Relaxed point defects in HgMgS2 (I-42d)

Each is one defect in a periodic cell, named by the atoms that it adds and removes. Nearby atoms may have rearranged, and its site needn't be the most stable one. Unless it was free, the lattice is the bulk crystal's, which may come from another functional.

One interstitial Cu atom (CuHg16Mg16S32), relaxed in r2SCAN with the lattice free:
65
Lattice="-0.0045 -11.5773 0.0427 -0.0019 -0.043 11.6356 -11.6905 -11.6248 11.6803" pbc="T T T"
Mg -2.824 -11.524 2.941
Hg -0.007 -8.703 2.925
Mg -2.82 -5.847 2.929
S -4.207 -12.892 4.442
S -1.407 -10.231 4.425
S -4.322 -7.143 4.376
S -1.379 -4.485 4.375
Hg -2.901 -8.704 5.867
Mg -5.781 -5.851 5.853
Hg -2.82 -2.985 5.894
S -4.453 -15.957 7.33
S -7.155 -13.049 7.309
S -4.473 -10.172 7.284
S -7.138 -7.291 7.303
S -1.336 -7.267 7.316
S -1.299 -1.46 7.265
Hg -2.89 -11.59 8.734
Hg -8.71 -17.433 8.782
Mg -5.807 -14.497 8.765
Hg -8.714 -11.579 8.783
Mg -5.791 -8.718 8.764
Hg -2.91 -5.844 8.776
S -10.173 -18.968 10.237
S -7.288 -15.812 10.222
S -4.315 -13.182 10.201
S -7.241 -10.052 10.216
S -1.45 -10.04 10.192
S -4.384 -7.344 10.244
S -1.397 -4.288 10.165
Mg -8.828 -14.497 11.608
Hg -5.707 -11.588 11.626
Mg -2.899 -8.704 11.649
Mg -2.821 -2.931 11.592
Hg -11.642 -17.416 11.674
Hg -5.934 -17.385 11.706
Mg -8.721 -8.726 11.654
S -7.543 -12.896 12.95
S -4.087 -4.442 13.045
S -10.065 -15.975 13.139
S -1.522 -13.063 13.131
S -4.216 -10.158 13.13
S -10.117 -10.137 13.09
S -1.504 -7.293 13.078
S -7.392 -18.869 13.187
Mg -8.846 -17.515 14.623
Hg -6.76 -14.606 14.586
Hg -11.65 -14.532 14.582
Cu -4.209 -14.453 14.556
Mg -8.807 -11.552 14.567
Hg -5.806 -8.739 14.59
S -10.183 -12.97 16.033
S -7.267 -10.312 16.014
S -10.239 -18.841 16.1
S -7.512 -16.275 16.258
Mg -11.664 -17.471 17.535
Mg -5.827 -11.661 17.462
Mg -11.643 -11.637 17.49
Hg -8.72 -8.77 17.5
Hg -8.871 -14.477 17.649
S -10.294 -21.784 18.992
S -10.335 -16.035 19.011
Mg -11.658 -20.339 20.432
Mg -11.681 -14.548 20.398
S -10.235 -13.182 21.802
Hg -11.679 -23.218 23.325
